Relaxed structures from a DFT study of S substituting for Al at the Σ5 (310)[001] symmetric tilt grain boundary in CsCl-type IrAl

They can include metastable forms and reference structures, such as a clean host or a free molecule. Learned potentials proposed many of the starting structures, and made any amorphous part.

A periodic cell (Al77Ir78S), relaxed in r2SCAN with the first 24 atoms held:
156
Lattice="8.9808 0 0 0 9.4666 0 0 0 25.6128" pbc="T T T"
Al 1.497 4.186 0
Al 4.49 4.186 0
Al 7.484 4.186 0
Ir 0 9.082 0
Ir 2.994 9.082 0
Ir 5.987 9.082 0
Al 1.497 1.358 1.299
Al 4.49 1.358 1.299
Al 7.484 1.358 1.299
Ir 0 6.044 1.29
Ir 2.994 6.044 1.29
Ir 5.987 6.044 1.29
Al 1.497 7.976 1.957
Al 4.49 7.976 1.957
Al 7.484 7.976 1.957
Al 1.497 7.976 23.656
Al 4.49 7.976 23.656
Al 7.484 7.976 23.656
Al 1.497 1.358 24.313
Al 4.49 1.358 24.313
Al 7.484 1.358 24.313
Ir 0 6.044 24.323
Ir 2.994 6.044 24.323
Ir 5.987 6.044 24.323
Ir 0.003 3.266 2.1
Ir 2.995 3.266 2.1
Ir 5.989 3.263 2.09
Ir 0 0.401 3.077
Ir 2.994 0.402 3.078
Ir 5.987 0.4 3.079
Al 1.497 5.185 3.087
Al 4.492 5.183 3.086
Al 7.484 5.183 3.086
Al 1.497 2.368 4
Al 4.494 2.366 4.001
Al 7.481 2.366 4
Ir -0.001 7.098 4.038
Ir 2.994 7.098 4.038
Ir 5.987 7.098 4.043
Ir 5.987 4.25 4.991
Ir 0.001 4.254 4.998
Ir 2.993 4.255 4.998
Al 1.497 8.97 4.972
Al 4.492 8.972 4.974
Al 7.483 8.972 4.974
Ir 0 1.421 5.901
Ir 2.994 1.421 5.901
Ir 5.987 1.418 5.91
Al 1.497 6.168 5.915
Al 4.492 6.169 5.909
Al 7.483 6.169 5.909
Al 1.497 3.324 6.894
Al 4.488 3.314 6.894
Al 7.487 3.314 6.894
Ir 2.997 8.073 6.866
Ir 5.987 8.078 6.887
Ir 8.978 8.073 6.866
Al 1.497 0.525 7.823
Al 4.473 0.512 7.845
Al 7.501 0.512 7.844
Ir 3.01 5.239 7.801
Ir 5.987 5.234 7.801
Ir 8.965 5.239 7.802
Ir 0.001 2.392 8.756
Ir 2.993 2.392 8.756
Ir 5.987 2.382 8.759
Al 1.497 7.192 8.754
Al 4.517 7.15 8.775
Al 7.457 7.151 8.775
Al 1.497 4.248 9.711
Al 4.503 4.287 9.725
Al 7.471 4.287 9.725
Ir 0.008 9.078 9.696
Ir 2.986 9.078 9.697
Ir 5.987 9.082 9.737
Ir 3.012 6.219 10.537
Ir 8.96 6.22 10.537
Ir 5.986 6.225 10.731
Al 4.478 1.471 10.838
Al 7.498 1.471 10.838
Al 1.498 1.385 10.912
Ir 3 3.402 11.511
Ir 5.987 3.412 11.527
Ir 8.975 3.402 11.511
Al 4.434 8.163 11.493
Al 7.542 8.164 11.493
S 1.495 6.851 12.096
Ir 5.991 0.408 12.814
Al 4.495 5.227 12.807
Al 7.484 5.225 12.807
Ir 3.058 0.592 12.898
Ir 8.922 0.593 12.899
Al 1.499 4.885 13.05
Al 1.5 8.242 13.902
Ir 5.99 3.399 14.112
Al 4.479 8.109 14.082
Al 7.501 8.109 14.083
Ir 3.05 3.358 14.154
Ir 8.929 3.358 14.155
Al 4.529 1.446 14.822
Al 7.451 1.446 14.822
Al 1.499 1.475 14.818
Ir 3.024 6.194 14.931
Ir 5.99 6.195 14.895
Ir 8.957 6.194 14.931
Al 1.5 4.281 15.899
Al 4.506 4.295 15.917
Al 7.473 4.295 15.917
Ir 0.015 9.038 15.886
Ir 2.984 9.038 15.886
Ir 5.99 9.037 15.891
Al 1.499 7.094 16.78
Al 4.49 7.086 16.804
Al 7.489 7.086 16.803
Ir -0.001 2.361 16.879
Ir 2.998 2.361 16.879
Ir 5.989 2.358 16.876
Al 1.499 0.492 17.792
Al 4.485 0.487 17.79
Al 7.494 0.487 17.789
Ir 0.007 5.209 17.819
Ir 2.991 5.209 17.82
Ir 5.989 5.211 17.816
Al 1.498 3.296 18.737
Al 4.491 3.296 18.738
Al 7.487 3.297 18.738
Ir 0.004 8.044 18.712
Ir 2.992 8.044 18.712
Ir 5.989 8.044 18.709
Ir 0.002 1.397 19.719
Ir 2.994 1.397 19.719
Ir 5.988 1.396 19.714
Al 1.498 6.149 19.703
Al 4.49 6.151 19.703
Al 7.487 6.151 19.703
Ir 0 4.234 20.63
Ir 2.994 4.234 20.631
Ir 5.988 4.235 20.628
Al 1.497 8.947 20.629
Al 4.491 8.947 20.627
Al 7.485 8.947 20.627
Al 1.497 2.353 21.621
Al 4.493 2.353 21.62
Al 7.483 2.353 21.62
Ir 0 7.085 21.566
Ir 2.994 7.084 21.566
Ir 5.987 7.085 21.565
Ir 0 0.388 22.534
Ir 2.994 0.387 22.534
Ir 5.987 0.388 22.532
Al 1.497 5.175 22.532
Al 4.492 5.174 22.532
Al 7.483 5.174 22.532
Ir 0 3.259 23.524
Ir 2.992 3.259 23.524
Ir 5.987 3.257 23.523

A periodic cell (Al77Ir78S), relaxed in r2SCAN with the first 24 atoms held:
156
Lattice="8.9808 0 0 0 9.4666 0 0 0 25.6128" pbc="T T T"
Al 1.497 4.186 0
Al 4.49 4.186 0
Al 7.484 4.186 0
Ir 0 9.082 0
Ir 2.994 9.082 0
Ir 5.987 9.082 0
Al 1.497 1.358 1.299
Al 4.49 1.358 1.299
Al 7.484 1.358 1.299
Ir 0 6.044 1.29
Ir 2.994 6.044 1.29
Ir 5.987 6.044 1.29
Al 1.497 7.976 1.957
Al 4.49 7.976 1.957
Al 7.484 7.976 1.957
Al 1.497 7.976 23.656
Al 4.49 7.976 23.656
Al 7.484 7.976 23.656
Al 1.497 1.358 24.313
Al 4.49 1.358 24.313
Al 7.484 1.358 24.313
Ir 0 6.044 24.323
Ir 2.994 6.044 24.323
Ir 5.987 6.044 24.323
Ir 0.001 3.26 2.087
Ir 2.995 3.26 2.087
Ir 5.988 3.259 2.087
Ir 0 0.393 3.08
Ir 2.994 0.394 3.081
Ir 5.987 0.392 3.077
Al 1.497 5.175 3.079
Al 4.491 5.175 3.079
Al 7.484 5.175 3.079
Al 1.498 2.358 3.992
Al 4.492 2.357 3.992
Al 7.484 2.357 3.992
Ir 0.001 7.091 4.041
Ir 2.994 7.091 4.041
Ir 5.987 7.09 4.042
Ir -0.001 4.237 4.976
Ir 2.995 4.237 4.977
Ir 5.988 4.238 4.981
Al 1.497 8.955 4.981
Al 4.49 8.955 4.98
Al 7.485 8.955 4.98
Ir 0.002 1.405 5.901
Ir 2.993 1.405 5.901
Ir 5.988 1.402 5.895
Al 1.497 6.156 5.899
Al 4.492 6.158 5.898
Al 7.484 6.158 5.898
Al 1.498 3.299 6.879
Al 4.492 3.296 6.877
Al 7.484 3.297 6.877
Ir 0.001 8.056 6.893
Ir 2.994 8.056 6.894
Ir 5.988 8.055 6.894
Al 1.498 0.506 7.826
Al 4.489 0.502 7.822
Al 7.488 0.502 7.822
Ir 2.998 5.212 7.767
Ir 5.988 5.219 7.783
Ir 8.978 5.212 7.767
Ir 5.988 2.363 8.742
Ir 2.999 2.374 8.753
Ir 8.977 2.374 8.753
Al 1.498 7.104 8.788
Al 4.495 7.102 8.791
Al 7.481 7.102 8.791
Al 1.498 4.328 9.654
Al 4.513 4.288 9.685
Al 7.465 4.288 9.685
Ir 0.001 9.072 9.724
Ir 2.995 9.072 9.724
Ir 5.989 9.06 9.722
Ir 3.042 6.212 10.612
Ir 8.934 6.212 10.613
Ir 5.988 6.188 10.696
Al 1.499 1.425 10.861
Al 4.496 1.448 10.876
Al 7.482 1.448 10.876
Ir 0.005 3.411 11.446
Ir 2.993 3.412 11.447
Ir 5.989 3.399 11.492
Al 1.498 8.014 11.501
Al 4.488 8.065 11.505
Al 7.49 8.065 11.505
Ir 0.014 0.291 12.805
Ir 2.987 0.292 12.805
Ir 5.991 0.331 12.805
S 1.499 4.587 12.807
Al 4.517 5.258 12.808
Al 7.464 5.258 12.807
Ir 5.99 3.404 14.124
Al 1.499 8.019 14.114
Al 4.488 8.068 14.11
Al 7.49 8.068 14.111
Ir 0.004 3.417 14.169
Ir 2.994 3.417 14.169
Al 1.499 1.429 14.749
Al 4.496 1.452 14.734
Al 7.483 1.451 14.734
Ir 5.989 6.193 14.919
Ir 3.042 6.217 15.003
Ir 8.936 6.217 15.002
Al 4.513 4.293 15.931
Al 7.465 4.293 15.931
Ir 0.002 9.077 15.89
Ir 2.996 9.078 15.89
Ir 5.989 9.066 15.892
Al 1.499 4.332 15.961
Al 1.498 7.108 16.826
Al 4.496 7.106 16.823
Al 7.481 7.105 16.823
Ir 2.999 2.378 16.861
Ir 5.988 2.367 16.872
Ir 8.978 2.378 16.861
Al 1.498 0.51 17.788
Al 4.489 0.505 17.792
Al 7.488 0.505 17.791
Ir 2.999 5.216 17.847
Ir 5.989 5.223 17.832
Ir 8.979 5.216 17.847
Al 1.498 3.303 18.735
Al 4.492 3.3 18.736
Al 7.484 3.3 18.736
Ir 0.001 8.059 18.72
Ir 2.995 8.059 18.72
Ir 5.988 8.058 18.719
Ir 0.002 1.407 19.712
Ir 2.993 1.407 19.712
Ir 5.988 1.404 19.718
Al 1.498 6.158 19.714
Al 4.492 6.159 19.715
Al 7.484 6.159 19.715
Ir -0.001 4.238 20.637
Ir 2.995 4.238 20.637
Ir 5.987 4.239 20.632
Al 1.497 8.957 20.632
Al 4.49 8.957 20.633
Al 7.485 8.957 20.633
Al 1.497 2.359 21.621
Al 4.491 2.358 21.621
Al 7.484 2.358 21.621
Ir 0 7.091 21.572
Ir 2.994 7.091 21.572
Ir 5.987 7.091 21.571
Ir 0 0.393 22.532
Ir 2.994 0.393 22.532
Ir 5.987 0.391 22.536
Al 1.497 5.176 22.534
Al 4.491 5.175 22.534
Al 7.484 5.175 22.534
Ir 0 3.26 23.525
Ir 2.994 3.26 23.525
Ir 5.987 3.259 23.526

A periodic cell (Al77Ir78S), relaxed in r2SCAN with the first 24 atoms held:
156
Lattice="8.9808 0 0 0 9.4666 0 0 0 25.6128" pbc="T T T"
Al 1.497 4.186 0
Al 4.49 4.186 0
Al 7.484 4.186 0
Ir 0 9.082 0
Ir 2.994 9.082 0
Ir 5.987 9.082 0
Al 1.497 1.358 1.299
Al 4.49 1.358 1.299
Al 7.484 1.358 1.299
Ir 0 6.044 1.29
Ir 2.994 6.044 1.29
Ir 5.987 6.044 1.29
Al 1.497 7.976 1.957
Al 4.49 7.976 1.957
Al 7.484 7.976 1.957
Al 1.497 7.976 23.656
Al 4.49 7.976 23.656
Al 7.484 7.976 23.656
Al 1.497 1.358 24.313
Al 4.49 1.358 24.313
Al 7.484 1.358 24.313
Ir 0 6.044 24.323
Ir 2.994 6.044 24.323
Ir 5.987 6.044 24.323
Ir 2.989 3.265 2.089
Ir 5.98 3.265 2.09
Ir 8.974 3.265 2.086
Ir 2.987 0.401 3.073
Ir 5.98 0.402 3.075
Ir 8.974 0.402 3.074
Al 1.489 5.184 3.084
Al 4.483 5.184 3.086
Al 7.476 5.184 3.085
Al 1.484 2.373 3.993
Al 4.477 2.37 3.998
Al 7.473 2.372 3.996
Ir 2.981 7.105 4.037
Ir 5.974 7.106 4.04
Ir 8.968 7.105 4.036
Ir 2.977 4.258 4.987
Ir 5.969 4.257 4.99
Ir 8.964 4.257 4.981
Al 1.48 8.975 4.981
Al 4.474 8.976 4.981
Al 7.469 8.976 4.981
Ir 2.967 1.422 5.891
Ir 5.968 1.426 5.894
Ir 8.966 1.425 5.893
Al 1.478 6.183 5.899
Al 4.468 6.186 5.9
Al 7.462 6.184 5.901
Al 1.473 3.323 6.887
Al 4.454 3.315 6.896
Al 7.466 3.322 6.888
Ir 2.967 8.086 6.885
Ir 5.964 8.084 6.893
Ir 8.961 8.087 6.88
Al 4.458 0.531 7.814
Al 7.476 0.533 7.828
Ir 2.973 5.258 7.785
Ir 5.949 5.255 7.785
Ir 8.952 5.266 7.765
Al 1.455 0.547 7.876
Ir 2.968 2.399 8.747
Ir 5.952 2.387 8.741
Ir 8.93 2.431 8.738
Al 1.469 7.142 8.789
Al 4.452 7.146 8.801
Al 7.462 7.157 8.793
Al 1.478 4.317 9.628
Al 7.404 4.334 9.642
Al 4.451 4.279 9.702
Ir 2.986 9.077 9.703
Ir 5.956 9.093 9.714
Ir 8.934 9.074 9.721
Ir 8.93 6.238 10.642
Ir 2.968 6.182 10.695
Ir 5.932 6.203 10.694
Al 4.423 1.494 10.823
Al 7.529 1.491 10.819
Ir 8.936 3.588 11.407
Al 1.518 8.078 11.426
Ir 2.884 3.431 11.509
Ir 5.963 3.403 11.486
Al 4.464 8.116 11.486
Al 7.406 8.066 11.483
S 1.114 2.014 12.485
Ir 5.995 0.446 12.79
Al 4.465 5.181 12.773
Al 7.493 5.222 12.789
Al 1.5 5.348 12.79
Ir 0.006 9.446 12.801
Ir 3.028 0.267 12.866
Ir 0.155 3.409 14.115
Ir 6.039 3.373 14.093
Al 1.558 7.986 14.11
Al 7.457 8.013 14.103
Al 4.529 8.069 14.095
Ir 3.049 3.384 14.163
Al 7.53 1.445 14.738
Al 4.549 1.447 14.777
Ir 0.02 6.14 14.941
Ir 3.038 6.155 14.911
Ir 6.011 6.156 14.895
Al 1.558 1.43 14.972
Al 4.55 4.249 15.914
Al 1.552 4.289 15.948
Al 7.512 4.252 15.894
Ir 0.026 9.029 15.87
Ir 3.03 9.028 15.903
Ir 6.015 9.034 15.893
Al 1.522 7.073 16.814
Al 4.526 7.069 16.811
Al 7.503 7.071 16.81
Ir 3.038 2.349 16.896
Ir 6.026 2.342 16.868
Ir 0.029 2.364 16.866
Al 1.515 0.472 17.801
Al 4.523 0.477 17.803
Al 7.517 0.476 17.786
Ir 0.022 5.198 17.826
Ir 3.03 5.199 17.821
Ir 6.017 5.195 17.815
Al 1.521 3.289 18.743
Al 4.526 3.286 18.748
Al 7.503 3.288 18.741
Ir 0.021 8.034 18.712
Ir 3.018 8.034 18.714
Ir 6.011 8.034 18.716
Ir 0.018 1.391 19.708
Ir 3.013 1.389 19.718
Ir 6.01 1.387 19.718
Al 1.517 6.141 19.706
Al 4.513 6.142 19.709
Al 7.503 6.141 19.709
Ir 0.015 4.227 20.631
Ir 3.01 4.228 20.63
Ir 6.005 4.229 20.632
Al 1.512 8.941 20.631
Al 4.505 8.941 20.633
Al 7.5 8.941 20.632
Al 1.509 2.348 21.621
Al 4.503 2.347 21.622
Al 7.497 2.348 21.622
Ir 0.012 7.08 21.566
Ir 3.006 7.079 21.565
Ir 6 7.079 21.568
Ir 0.007 0.387 22.53
Ir 3 0.384 22.534
Ir 5.994 0.384 22.535
Al 1.505 5.171 22.535
Al 4.497 5.171 22.535
Al 7.492 5.171 22.537
Ir 0.007 3.256 23.522
Ir 3.001 3.256 23.522
Ir 5.994 3.256 23.524

A periodic cell (Al77Ir78S), relaxed in r2SCAN with the first 24 atoms held:
156
Lattice="8.9808 0 0 0 9.4666 0 0 0 25.6128" pbc="T T T"
Al 1.497 4.186 0
Al 4.49 4.186 0
Al 7.484 4.186 0
Ir 0 9.082 0
Ir 2.994 9.082 0
Ir 5.987 9.082 0
Al 1.497 1.358 1.299
Al 4.49 1.358 1.299
Al 7.484 1.358 1.299
Ir 0 6.044 1.29
Ir 2.994 6.044 1.29
Ir 5.987 6.044 1.29
Al 1.497 7.976 1.957
Al 4.49 7.976 1.957
Al 7.484 7.976 1.957
Al 1.497 7.976 23.656
Al 4.49 7.976 23.656
Al 7.484 7.976 23.656
Al 1.497 1.358 24.313
Al 4.49 1.358 24.313
Al 7.484 1.358 24.313
Ir 0 6.044 24.323
Ir 2.994 6.044 24.323
Ir 5.987 6.044 24.323
Ir 0 3.262 2.082
Ir 2.997 3.262 2.082
Ir 5.989 3.263 2.088
Ir 0.001 0.402 3.088
Ir 2.993 0.402 3.089
Ir 5.987 0.397 3.083
Al 1.497 5.183 3.079
Al 4.493 5.185 3.082
Al 7.482 5.185 3.081
Al 1.498 2.366 3.992
Al 4.492 2.365 3.993
Al 7.484 2.365 3.993
Ir 0.001 7.1 4.046
Ir 2.993 7.1 4.046
Ir 5.987 7.097 4.051
Ir -0.001 4.247 4.968
Ir 2.995 4.247 4.968
Ir 5.987 4.253 4.985
Al 1.497 8.968 4.991
Al 4.489 8.964 4.99
Al 7.485 8.964 4.99
Ir -0.001 1.428 5.915
Ir 2.995 1.428 5.915
Ir 5.987 1.417 5.902
Al 1.497 6.172 5.91
Al 4.481 6.167 5.917
Al 7.494 6.167 5.916
Al 4.498 3.327 6.877
Al 7.478 3.327 6.877
Al 1.497 3.358 6.855
Ir 0.003 8.077 6.904
Ir 2.992 8.077 6.905
Ir 5.988 8.062 6.903
Al 1.497 0.507 7.826
Al 4.493 0.508 7.825
Al 7.482 0.508 7.824
Ir 5.988 5.237 7.801
Ir 3.019 5.259 7.769
Ir 8.956 5.259 7.768
Ir 0 2.42 8.749
Ir 2.995 2.421 8.749
Ir 5.988 2.379 8.751
Al 1.496 7.069 8.831
Al 4.484 7.113 8.817
Al 7.492 7.112 8.817
Al 4.522 4.34 9.7
Al 7.455 4.34 9.7
Ir 0.006 9.092 9.731
Ir 2.989 9.093 9.732
Ir 5.988 9.074 9.728
S 1.499 3.899 9.907
Ir 5.987 6.213 10.726
Ir 3.012 6.228 10.761
Ir 8.961 6.228 10.762
Al 4.513 1.457 10.883
Al 7.465 1.457 10.882
Al 1.498 1.375 10.976
Ir 3.015 3.408 11.495
Ir 5.989 3.413 11.505
Ir 8.963 3.408 11.495
Al 1.498 8.094 11.519
Al 4.483 8.102 11.515
Al 7.493 8.102 11.515
Ir 5.991 0.353 12.848
Al 4.503 5.261 12.825
Al 7.476 5.261 12.825
Ir 3.002 0.345 12.862
Ir 8.979 0.344 12.862
Al 1.499 5.3 12.852
Ir 2.998 3.4 14.097
Ir 5.988 3.406 14.109
Ir 8.979 3.4 14.097
Al 1.498 8.087 14.126
Al 4.498 8.082 14.124
Al 7.48 8.082 14.124
Al 1.498 1.477 14.777
Al 4.496 1.476 14.78
Al 7.482 1.476 14.78
Ir 0 6.192 14.915
Ir 2.996 6.193 14.914
Ir 5.988 6.19 14.915
Al 1.498 4.279 15.897
Al 4.49 4.274 15.897
Al 7.487 4.274 15.897
Ir 0 9.061 15.903
Ir 2.997 9.061 15.903
Ir 5.989 9.06 15.906
Al 1.498 7.096 16.815
Al 4.492 7.095 16.817
Al 7.484 7.095 16.817
Ir 0.004 2.369 16.861
Ir 2.993 2.369 16.861
Ir 5.989 2.366 16.867
Al 1.498 0.5 17.799
Al 4.491 0.501 17.801
Al 7.485 0.501 17.801
Ir 0.002 5.213 17.808
Ir 2.995 5.213 17.808
Ir 5.989 5.213 17.808
Al 1.498 3.302 18.73
Al 4.491 3.301 18.73
Al 7.485 3.301 18.73
Ir 0.001 8.05 18.717
Ir 2.994 8.05 18.716
Ir 5.988 8.05 18.718
Ir 0.001 1.404 19.713
Ir 2.994 1.404 19.713
Ir 5.988 1.403 19.716
Al 1.498 6.152 19.701
Al 4.491 6.152 19.701
Al 7.484 6.152 19.701
Ir 0 4.238 20.623
Ir 2.994 4.238 20.623
Ir 5.987 4.238 20.624
Al 1.497 8.952 20.632
Al 4.491 8.952 20.633
Al 7.484 8.952 20.633
Al 1.497 2.358 21.619
Al 4.491 2.357 21.62
Al 7.484 2.357 21.62
Ir 0 7.086 21.565
Ir 2.994 7.086 21.565
Ir 5.987 7.085 21.566
Ir 0 0.391 22.532
Ir 2.994 0.391 22.531
Ir 5.987 0.39 22.533
Al 1.497 5.176 22.531
Al 4.491 5.176 22.531
Al 7.484 5.176 22.531
Ir 0.001 3.259 23.521
Ir 2.994 3.259 23.521
Ir 5.988 3.259 23.522

A periodic cell (Al77Ir78S), relaxed in r2SCAN with the first 24 atoms held:
156
Lattice="8.9808 0 0 0 9.4666 0 0 0 25.6128" pbc="T T T"
Al 1.497 4.186 0
Al 4.49 4.186 0
Al 7.484 4.186 0
Ir 0 9.082 0
Ir 2.994 9.082 0
Ir 5.987 9.082 0
Al 1.497 1.358 1.299
Al 4.49 1.358 1.299
Al 7.484 1.358 1.299
Ir 0 6.044 1.29
Ir 2.994 6.044 1.29
Ir 5.987 6.044 1.29
Al 1.497 7.976 1.957
Al 4.49 7.976 1.957
Al 7.484 7.976 1.957
Al 1.497 7.976 23.656
Al 4.49 7.976 23.656
Al 7.484 7.976 23.656
Al 1.497 1.358 24.313
Al 4.49 1.358 24.313
Al 7.484 1.358 24.313
Ir 0 6.044 24.323
Ir 2.994 6.044 24.323
Ir 5.987 6.044 24.323
Ir 2.989 3.259 2.093
Ir 5.987 3.259 2.095
Ir 8.976 3.261 2.103
Ir 2.99 0.388 3.079
Ir 5.984 0.387 3.082
Ir 8.976 0.39 3.081
Al 1.493 5.175 3.087
Al 4.487 5.173 3.086
Al 7.478 5.175 3.088
Al 4.484 2.349 4.001
Al 7.473 2.349 4.005
Al 1.49 2.352 4
Ir 2.987 7.08 4.045
Ir 5.979 7.081 4.048
Ir 8.972 7.08 4.04
Ir 2.984 4.23 4.99
Ir 5.978 4.231 4.997
Ir 8.97 4.237 5.008
Al 1.486 8.942 4.983
Al 4.479 8.944 4.989
Al 7.474 8.942 4.99
Ir 2.978 1.392 5.898
Ir 5.974 1.391 5.909
Ir 8.968 1.395 5.902
Al 1.484 6.145 5.919
Al 4.479 6.146 5.918
Al 7.471 6.146 5.923
Al 1.482 3.292 6.891
Al 4.473 3.288 6.894
Al 7.472 3.291 6.9
Ir 2.973 8.031 6.891
Ir 5.968 8.038 6.9
Ir 8.972 8.026 6.878
Al 1.473 0.477 7.83
Al 4.438 0.476 7.835
Al 7.487 0.473 7.836
Ir 2.974 5.207 7.8
Ir 5.967 5.204 7.817
Ir 8.968 5.212 7.836
Ir 5.968 2.347 8.749
Ir 2.97 2.354 8.745
Ir 8.968 2.354 8.749
Al 4.458 7.08 8.823
Al 7.463 7.09 8.808
Al 1.5 7.114 8.867
Al 1.502 4.248 9.726
Al 4.463 4.278 9.728
Al 7.461 4.263 9.735
Ir 2.946 9.026 9.722
Ir 5.935 9.04 9.693
Ir 8.941 9.018 9.698
Ir 0.001 6.149 10.658
Ir 3.006 6.123 10.711
Ir 5.977 6.187 10.741
Al 4.476 1.42 10.778
Al 7.512 1.439 10.81
Al 1.477 1.347 10.861
Ir 3.004 3.316 11.498
Ir 5.958 3.347 11.501
Ir 0.003 3.361 11.488
Al 4.371 8.126 11.507
Al 7.359 8.187 11.473
S 0.162 7.22 12.671
Ir 6.038 0.488 12.815
Al 1.618 5.04 12.771
Al 7.395 5.067 12.765
Al 4.482 5.271 12.78
Ir 3.095 0.665 12.88
Ir 0.021 0.85 12.941
Al 1.706 8.35 13.885
Ir 0.018 3.445 14.122
Ir 3.05 3.413 14.118
Ir 5.985 3.418 14.11
Al 4.538 8.183 14.091
Al 7.444 8.241 14.099
Al 4.533 1.5 14.833
Al 7.49 1.529 14.847
Ir 3.006 6.265 14.833
Al 1.533 1.538 14.855
Ir 0.024 6.236 14.868
Ir 6.017 6.243 14.869
Al 1.534 4.338 15.868
Al 4.509 4.346 15.889
Al 7.498 4.335 15.876
Ir 0.045 9.072 15.86
Ir 3.026 9.091 15.903
Ir 6.003 9.093 15.927
Al 1.526 7.142 16.755
Al 4.503 7.118 16.781
Al 7.507 7.136 16.781
Ir 0.022 2.413 16.87
Ir 3.018 2.411 16.874
Ir 6.007 2.407 16.873
Al 1.512 0.53 17.788
Al 4.504 0.536 17.809
Al 7.522 0.529 17.787
Ir 0.021 5.263 17.763
Ir 3.011 5.253 17.794
Ir 6.004 5.251 17.798
Al 1.515 3.338 18.726
Al 4.507 3.337 18.734
Al 7.5 3.338 18.726
Ir 0.02 8.077 18.703
Ir 3.008 8.076 18.705
Ir 6.004 8.075 18.708
Ir 0.015 1.431 19.711
Ir 3.005 1.43 19.714
Ir 6.004 1.429 19.712
Al 1.51 6.181 19.687
Al 4.504 6.181 19.694
Al 7.498 6.181 19.688
Ir 0.011 4.268 20.602
Ir 3.004 4.262 20.619
Ir 5.999 4.261 20.62
Al 1.508 8.971 20.623
Al 4.501 8.97 20.623
Al 7.495 8.97 20.622
Al 1.506 2.374 21.617
Al 4.5 2.371 21.618
Al 7.492 2.373 21.616
Ir 0.008 7.103 21.559
Ir 3.001 7.103 21.561
Ir 5.996 7.103 21.563
Ir 0.004 0.401 22.528
Ir 2.998 0.4 22.529
Ir 5.992 0.4 22.528
Al 1.502 5.189 22.525
Al 4.495 5.189 22.527
Al 7.489 5.189 22.525
Ir 0.004 3.268 23.513
Ir 2.997 3.265 23.52
Ir 5.993 3.265 23.521
